Relaxed structures from a DFT study of N on Si's site at the 90° Shockley partial in Si (Fd-3m)

They can include metastable forms and reference structures, such as a clean host or a free molecule. Learned potentials proposed many of the starting structures, and made any amorphous part.

The defect in the dipole's cell (NSi575, charge -1), relaxed in r2SCAN:
576
Lattice="18.8602 -18.9094 0.0129 21.0645 18.9094 -0.0214 0 0 15.3992" pbc="T T T"
Si 19.64 -16.149 0.018
Si 21.828 -15.346 0.021
Si 15.071 -13.001 0.012
Si 21.74 -12.988 0.016
Si 17.293 -12.203 0.015
Si 23.925 -12.157 0.017
Si 10.549 -9.874 0.013
Si 17.267 -9.836 0.011
Si 23.904 -9.816 0.014
Si 19.495 -9.049 0.011
Si 19.528 -6.688 0.01
Si 26.139 -6.698 0.012
Si 8.258 -5.885 0.009
Si 15.073 -5.895 0.004
Si 21.758 -5.899 0.006
Si 28.393 -3.605 0.04
Si 15.174 -3.527 0.001
Si 3.672 -2.757 0.019
Si 17.742 -0.406 0.008
Si 1.076 0.396 0.029
Si 20.261 2.746 0
Si 34.011 2.696 0.007
Si 7.339 2.796 0.004
Si 13.742 2.902 0.019
Si 29.335 3.396 0.019
Si 22.513 3.538 -0.007
Si 36.22 3.543 0.001
Si 15.954 3.605 0.007
Si 29.363 5.803 0.007
Si 16.015 5.94 0.014
Si 22.617 5.898 -0.002
Si 31.606 6.63 -0.007
Si 11.648 6.741 -0.002
Si 18.225 6.711 0.003
Si 24.864 6.67 -0.006
Si 24.892 9.04 -0.002
Si 11.649 9.06 0.019
Si 18.246 9.057 0.01
Si 13.856 9.815 0.044
Si 20.454 9.849 -0.001
Si 27.128 9.823 0.009
Si 20.418 12.205 -0.001
Si 27.102 12.2 0
Si 16.025 12.938 0.005
Si 22.626 12.996 -0.006
Si 22.526 15.355 -0.009
Si 18.081 16.13 -0.013
Si 28.359 -5.948 0.074
Si 3.344 -0.397 0.08
Si 7.627 0.432 0.073
Si 13.842 12.143 0.087
Si 30.608 -2.894 0.179
Si 13.347 0.618 0.262
Si 31.125 -0.641 0.64
Si 11.133 0.622 1.256
Si 33.326 -0.614 1.655
Si 11.721 -3.423 1.805
Si 23.326 0.378 1.84
Si 10.577 2.874 1.764
Si 16.321 -16.149 1.939
Si 18.522 -15.346 1.944
Si 18.423 -12.989 1.939
Si 25.025 -12.956 1.928
Si 13.897 -12.258 1.935
Si 20.631 -12.196 1.939
Si 13.896 -9.865 1.928
Si 20.601 -9.84 1.935
Si 27.189 -9.818 1.921
Si 16.136 -9.062 1.938
Si 9.431 -9.048 1.939
Si 22.809 -9.04 1.939
Si 16.172 -6.684 1.939
Si 22.841 -6.69 1.933
Si 9.435 -6.64 1.928
Si 18.421 -5.906 1.935
Si 25.058 -5.91 1.933
Si 11.688 -5.824 1.868
Si 25.151 -3.559 1.912
Si 18.544 -3.542 1.922
Si 33.746 -2.9 1.942
Si 20.808 -2.756 1.895
Si 27.363 -2.792 1.945
Si 14.06 -2.696 1.905
Si 21.054 -0.403 1.898
Si 27.611 -0.439 1.851
Si 37.698 0.398 1.91
Si 23.626 2.728 1.9
Si 4.074 2.762 1.936
Si 16.966 2.756 1.937
Si 32.73 3.377 1.924
Si 19.193 3.546 1.928
Si 25.925 3.46 1.877
Si 6.226 3.611 1.909
Si 12.712 3.733 1.929
Si 25.992 5.845 1.899
Si 32.721 5.793 1.916
Si 19.295 5.902 1.93
Si 12.735 6.039 1.947
Si 28.253 6.613 1.946
Si 14.952 6.734 1.944
Si 21.521 6.696 1.923
Si 8.343 6.771 1.872
Si 28.268 9.017 1.93
Si 21.552 9.057 1.927
Si 17.154 9.847 1.938
Si 23.778 9.846 1.92
Si 17.12 12.19 1.942
Si 23.751 12.212 1.922
Si 19.309 12.988 1.929
Si 25.976 13.007 1.925
Si 19.196 15.338 1.915
Si 21.383 16.141 1.915
Si 21.072 18.501 1.924
Si 29.409 -9.102 1.955
Si 29.405 -6.788 1.981
Si 31.599 -6.022 2.043
Si 4.824 -3.535 1.951
Si 7.051 -2.705 1.958
Si 14.528 -0.365 2.01
Si 4.475 0.414 2.002
Si 16.749 0.401 1.956
Si 30.382 2.63 2.015
Si 14.957 9.059 1.963
Si 31.581 -3.699 2.116
Si 6.789 -0.337 2.108
Si 29.809 0.323 2.301
Si 11.233 -0.336 3.465
Si 34.242 0.329 3.673
Si 26.511 0.37 3.74
Si 9.468 3.69 3.701
Si 12.779 -9.033 3.845
Si 12.796 -6.632 3.824
Si 28.328 -3.733 3.844
Si 21.853 -3.547 3.837
Si 24.076 -2.759 3.828
Si 10.659 -2.646 3.753
Si 24.294 -0.405 3.807
Si 36.556 -0.42 3.783
Si 1.095 0.402 3.846
Si 20.276 2.745 3.845
Si 33.983 2.696 3.825
Si 13.681 2.794 3.841
Si 22.529 3.534 3.829
Si 36.207 3.527 3.834
Si 22.63 5.899 3.838
Si 9.45 6.014 3.776
Si 31.608 6.628 3.85
Si 24.878 6.678 3.822
Si 24.91 9.055 3.834
Si 27.151 9.852 3.848
Si 27.145 12.247 3.844
Si 22.616 12.984 3.849
Si 22.5 15.341 3.848
Si 18.101 16.143 3.846
Si 19.645 -16.147 3.87
Si 21.831 -15.341 3.872
Si 15.065 -13.014 3.857
Si 21.735 -12.99 3.865
Si 17.288 -12.214 3.861
Si 23.927 -12.19 3.863
Si 10.549 -9.876 3.86
Si 17.266 -9.848 3.859
Si 23.893 -9.847 3.862
Si 19.491 -9.059 3.86
Si 26.092 -9.064 3.851
Si 19.528 -6.698 3.856
Si 26.095 -6.737 3.864
Si 28.309 -6.037 3.889
Si 15.059 -5.869 3.862
Si 21.752 -5.902 3.856
Si 8.322 -5.805 3.862
Si 34.811 -3.612 3.897
Si 15.138 -3.491 3.862
Si 8.308 -3.388 3.854
Si 3.641 -2.768 3.868
Si 17.438 -2.744 3.852
Si 3.329 -0.405 3.872
Si 17.728 -0.394 3.914
Si 13.43 0.434 3.905
Si 20.001 0.393 3.859
Si 26.983 2.695 3.853
Si 7.294 2.897 3.861
Si 15.903 3.553 3.861
Si 29.356 5.811 3.906
Si 15.992 5.904 3.869
Si 18.207 6.689 3.857
Si 11.642 6.779 3.87
Si 18.234 9.041 3.862
Si 11.638 9.097 3.891
Si 13.858 9.812 3.893
Si 20.443 9.838 3.855
Si 13.843 12.132 3.929
Si 20.409 12.195 3.856
Si 16.018 12.956 3.875
Si 30.46 -2.88 4.034
Si 29.323 3.411 3.963
Si 7.702 0.606 4.126
Si 29.899 -0.625 4.511
Si 9.907 0.614 5.128
Si 27.682 -0.61 5.488
Si 10.444 2.86 5.635
Si 11.714 -3.433 5.737
Si 27.294 -2.89 5.728
Si 33.403 -0.436 5.71
Si 37.687 0.391 5.706
Si 8.357 6.761 5.725
Si 21.094 18.51 5.745
Si 16.297 -16.158 5.787
Si 18.505 -15.357 5.793
Si 18.414 -12.997 5.791
Si 25.024 -12.937 5.803
Si 13.94 -12.21 5.782
Si 20.623 -12.205 5.791
Si 13.918 -9.833 5.77
Si 20.592 -9.848 5.789
Si 27.195 -9.815 5.776
Si 9.43 -9.051 5.786
Si 22.799 -9.053 5.785
Si 16.154 -9.047 5.782
Si 29.397 -9.043 5.823
Si 16.188 -6.679 5.778
Si 22.825 -6.707 5.785
Si 29.387 -6.723 5.848
Si 9.435 -6.648 5.784
Si 18.434 -5.903 5.782
Si 25.034 -5.933 5.787
Si 11.683 -5.832 5.762
Si 4.813 -3.552 5.78
Si 25.088 -3.597 5.76
Si 18.54 -3.544 5.771
Si 20.789 -2.751 5.768
Si 33.686 -2.798 5.798
Si 7.023 -2.707 5.771
Si 14.026 -2.694 5.814
Si 21.067 -0.401 5.778
Si 4.315 0.41 5.822
Si 16.593 0.405 5.841
Si 23.305 0.403 5.758
Si 16.958 2.747 5.785
Si 4.08 2.776 5.785
Si 23.601 2.753 5.766
Si 19.194 3.536 5.771
Si 25.872 3.539 5.754
Si 32.855 3.499 5.783
Si 6.236 3.637 5.805
Si 12.653 3.604 5.769
Si 19.297 5.896 5.776
Si 25.969 5.899 5.761
Si 32.784 5.874 5.771
Si 12.692 5.957 5.793
Si 14.914 6.697 5.795
Si 21.526 6.684 5.768
Si 28.23 6.655 5.802
Si 14.931 9.034 5.817
Si 21.556 9.046 5.773
Si 28.26 9.042 5.782
Si 17.138 9.821 5.789
Si 23.783 9.828 5.767
Si 17.112 12.165 5.791
Si 23.749 12.195 5.768
Si 19.297 12.988 5.78
Si 25.971 12.991 5.769
Si 19.182 15.345 5.789
Si 21.378 16.144 5.779
Si 31.597 -6.004 5.855
Si 31.565 -3.684 5.911
Si 6.525 -0.371 5.886
Si 14.269 -0.332 5.946
Si 30.631 2.669 5.877
Si 31.216 0.359 6.162
Si 9.813 -0.37 7.312
Si 26.771 0.359 7.495
Si 10.41 -2.68 7.595
Si 24.462 -0.409 7.618
Si 34.503 0.36 7.603
Si 27.024 2.708 7.631
Si 9.465 3.691 7.594
Si 19.642 -16.146 7.719
Si 21.83 -15.341 7.721
Si 15.073 -12.999 7.713
Si 21.743 -12.983 7.717
Si 17.294 -12.201 7.717
Si 23.927 -12.147 7.718
Si 10.551 -9.868 7.713
Si 17.269 -9.835 7.714
Si 23.908 -9.804 7.715
Si 12.787 -9.053 7.696
Si 19.496 -9.047 7.715
Si 26.112 -9.01 7.699
Si 12.817 -6.667 7.673
Si 19.534 -6.686 7.713
Si 26.141 -6.669 7.72
Si 8.259 -5.885 7.708
Si 15.074 -5.895 7.704
Si 21.763 -5.892 7.713
Si 34.728 -3.624 7.741
Si 8.184 -3.51 7.698
Si 15.175 -3.528 7.702
Si 21.872 -3.536 7.693
Si 28.323 -3.518 7.718
Si 3.674 -2.756 7.721
Si 17.451 -2.757 7.7
Si 24.112 -2.75 7.699
Si 17.743 -0.407 7.709
Si 36.713 -0.413 7.666
Si 1.078 0.399 7.73
Si 19.982 0.395 7.686
Si 20.263 2.745 7.7
Si 34.012 2.697 7.713
Si 7.341 2.801 7.706
Si 13.744 2.899 7.721
Si 29.336 3.419 7.739
Si 22.514 3.538 7.697
Si 36.221 3.545 7.704
Si 15.956 3.605 7.708
Si 29.365 5.818 7.716
Si 16.016 5.94 7.716
Si 22.619 5.898 7.699
Si 9.44 6.017 7.655
Si 31.609 6.639 7.695
Si 18.227 6.71 7.704
Si 24.865 6.672 7.698
Si 11.631 6.795 7.716
Si 24.893 9.04 7.699
Si 18.247 9.057 7.711
Si 13.841 9.831 7.741
Si 20.455 9.848 7.699
Si 27.129 9.823 7.71
Si 20.418 12.204 7.701
Si 27.103 12.201 7.7
Si 16.004 12.951 7.706
Si 22.627 12.993 7.696
Si 22.529 15.354 7.696
Si 18.047 16.129 7.715
Si 28.341 -5.861 7.757
Si 3.345 -0.395 7.782
Si 7.629 0.435 7.773
Si 11.614 9.133 7.753
Si 13.817 12.158 7.77
Si 30.557 -2.874 7.858
Si 13.35 0.616 7.963
Si 31.118 -0.631 8.342
Si 11.135 0.621 8.956
Si 33.31 -0.607 9.36
Si 11.722 -3.424 9.505
Si 27.58 -0.452 9.503
Si 23.324 0.38 9.547
Si 10.578 2.874 9.463
Si 16.325 -16.145 9.641
Si 18.526 -15.34 9.644
Si 18.429 -12.982 9.64
Si 25.031 -12.939 9.629
Si 13.894 -12.26 9.636
Si 20.638 -12.185 9.639
Si 13.894 -9.866 9.628
Si 20.615 -9.828 9.637
Si 27.192 -9.785 9.624
Si 16.135 -9.063 9.639
Si 9.432 -9.046 9.64
Si 22.825 -9.016 9.641
Si 16.171 -6.685 9.64
Si 22.871 -6.665 9.637
Si 9.436 -6.64 9.629
Si 18.419 -5.906 9.636
Si 11.688 -5.825 9.568
Si 25.083 -5.847 9.643
Si 4.83 -3.535 9.649
Si 18.533 -3.543 9.635
Si 25.25 -3.498 9.597
Si 20.789 -2.756 9.62
Si 14.061 -2.7 9.607
Si 21.053 -0.403 9.602
Si 37.702 0.402 9.614
Si 23.626 2.729 9.607
Si 4.08 2.77 9.636
Si 16.969 2.755 9.636
Si 32.723 3.372 9.627
Si 19.196 3.544 9.628
Si 25.921 3.474 9.598
Si 6.23 3.624 9.609
Si 12.711 3.739 9.624
Si 32.718 5.79 9.616
Si 19.298 5.9 9.629
Si 25.99 5.853 9.612
Si 12.731 6.048 9.64
Si 14.949 6.742 9.641
Si 21.523 6.695 9.624
Si 8.346 6.797 9.575
Si 28.268 9.021 9.633
Si 21.555 9.055 9.626
Si 17.15 9.849 9.635
Si 23.781 9.843 9.623
Si 17.108 12.193 9.637
Si 23.754 12.209 9.623
Si 19.301 12.989 9.627
Si 25.978 13.007 9.625
Si 19.195 15.34 9.619
Si 21.384 16.145 9.617
Si 21.076 18.506 9.627
Si 29.369 -8.964 9.696
Si 31.582 -6.015 9.729
Si 33.605 -2.906 9.693
Si 27.475 -2.775 9.714
Si 7.055 -2.704 9.656
Si 14.531 -0.37 9.709
Si 4.478 0.42 9.701
Si 16.75 0.4 9.657
Si 30.379 2.602 9.726
Si 28.251 6.619 9.652
Si 14.95 9.07 9.657
Si 29.341 -6.601 9.754
Si 6.791 -0.336 9.807
Si 31.392 -3.713 9.862
Si 29.771 0.291 9.997
Si 11.233 -0.338 11.164
Si 26.521 0.333 11.42
Si 34.236 0.329 11.372
Si 9.468 3.693 11.398
Si 12.776 -9.036 11.545
Si 12.794 -6.634 11.524
Si 21.886 -3.548 11.538
Si 24.124 -2.779 11.512
Si 10.659 -2.647 11.453
Si 24.302 -0.421 11.503
Si 36.551 -0.417 11.48
Si 1.102 0.412 11.545
Si 20.275 2.745 11.548
Si 33.983 2.695 11.523
Si 13.684 2.789 11.53
Si 22.528 3.534 11.533
Si 36.207 3.528 11.533
Si 22.63 5.899 11.542
Si 9.45 6.018 11.47
Si 31.605 6.623 11.549
Si 24.879 6.674 11.534
Si 24.911 9.053 11.541
Si 27.146 12.248 11.545
Si 22.617 12.985 11.546
Si 22.51 15.342 11.541
Si 18.08 16.144 11.534
Si 19.656 -16.134 11.568
Si 21.843 -15.322 11.571
Si 15.064 -13.015 11.556
Si 21.755 -12.965 11.564
Si 17.288 -12.213 11.561
Si 23.95 -12.147 11.562
Si 10.548 -9.879 11.56
Si 17.267 -9.848 11.558
Si 23.94 -9.788 11.562
Si 19.493 -9.057 11.558
Si 26.15 -8.966 11.553
Si 19.53 -6.697 11.554
Si 26.188 -6.604 11.573
Si 15.057 -5.87 11.562
Si 21.755 -5.901 11.552
Si 8.322 -5.805 11.562
Si 34.784 -3.615 11.583
Si 15.134 -3.492 11.568
Si 8.309 -3.388 11.554
Si 3.648 -2.765 11.564
Si 17.432 -2.744 11.561
Si 3.333 -0.403 11.57
Si 17.728 -0.394 11.617
Si 13.431 0.43 11.601
Si 20.001 0.393 11.562
Si 26.987 2.663 11.559
Si 7.296 2.9 11.559
Si 15.902 3.555 11.557
Si 29.355 5.803 11.605
Si 15.992 5.907 11.563
Si 18.208 6.689 11.552
Si 11.639 6.793 11.556
Si 18.235 9.039 11.555
Si 11.63 9.116 11.572
Si 13.853 9.823 11.589
Si 20.444 9.838 11.552
Si 27.151 9.854 11.551
Si 13.828 12.143 11.628
Si 20.409 12.194 11.55
Si 16.007 12.954 11.572
Si 29.318 3.399 11.662
Si 28.381 -5.712 11.76
Si 30.111 -3.109 11.822
Si 7.702 0.608 11.824
N 28.605 -4.005 12.223
Si 29.846 -0.762 12.172
Si 9.907 0.613 12.825
Si 27.668 -0.764 13.128
Si 27.513 -3.121 13.326
Si 10.444 2.858 13.33
Si 25.214 -3.65 13.397
Si 11.711 -3.434 13.438
Si 33.389 -0.449 13.401
Si 37.687 0.392 13.4
Si 8.357 6.762 13.419
Si 21.096 18.513 13.439
Si 16.298 -16.158 13.483
Si 18.507 -15.356 13.491
Si 18.415 -12.998 13.488
Si 25.026 -12.934 13.499
Si 13.933 -12.219 13.481
Si 20.624 -12.205 13.489
Si 20.594 -9.851 13.485
Si 13.914 -9.839 13.468
Si 27.201 -9.813 13.469
Si 9.429 -9.053 13.486
Si 16.15 -9.051 13.481
Si 22.802 -9.057 13.483
Si 29.408 -9.074 13.522
Si 16.184 -6.682 13.477
Si 22.814 -6.718 13.481
Si 9.434 -6.65 13.484
Si 25.021 -5.961 13.485
Si 18.431 -5.906 13.478
Si 11.681 -5.833 13.462
Si 4.813 -3.552 13.479
Si 18.55 -3.547 13.472
Si 20.807 -2.755 13.46
Si 33.663 -2.809 13.476
Si 7.023 -2.708 13.47
Si 14.021 -2.694 13.515
Si 21.073 -0.404 13.479
Si 4.316 0.412 13.521
Si 16.592 0.407 13.541
Si 23.314 0.392 13.45
Si 16.955 2.749 13.483
Si 23.603 2.743 13.467
Si 4.081 2.778 13.483
Si 19.191 3.538 13.47
Si 25.879 3.508 13.458
Si 32.842 3.478 13.478
Si 6.236 3.639 13.502
Si 12.657 3.595 13.456
Si 12.699 5.942 13.467
Si 19.295 5.897 13.475
Si 25.975 5.877 13.469
Si 32.775 5.858 13.47
Si 14.915 6.697 13.489
Si 21.524 6.686 13.468
Si 28.23 6.651 13.5
Si 14.935 9.036 13.508
Si 21.554 9.047 13.472
Si 28.258 9.04 13.482
Si 17.142 9.817 13.482
Si 23.781 9.831 13.468
Si 17.115 12.158 13.48
Si 23.748 12.197 13.467
Si 19.299 12.988 13.473
Si 25.97 12.992 13.468
Si 19.196 15.345 13.463
Si 21.388 16.148 13.464
Si 29.416 -6.761 13.561
Si 31.616 -6.018 13.587
Si 31.536 -3.7 13.587
Si 6.525 -0.371 13.583
Si 14.267 -0.331 13.646
Si 30.622 2.617 13.557
Si 31.173 0.277 13.818
Si 9.812 -0.37 15.011
Si 26.79 0.249 15.17
Si 24.183 -2.773 15.332
Si 10.406 -2.68 15.296
Si 24.465 -0.428 15.315
Si 34.496 0.359 15.289
Si 27.034 2.634 15.322
Si 9.464 3.684 15.29
Si 9.441 6.008 15.347
Si 12.785 -9.057 15.395
Si 26.112 -9.035 15.398
Si 12.816 -6.669 15.373
Si 34.78 -3.637 15.384
Si 8.181 -3.51 15.398
Si 21.917 -3.544 15.368
Si 17.452 -2.757 15.395
Si 36.71 -0.414 15.356
Si 19.982 0.396 15.382
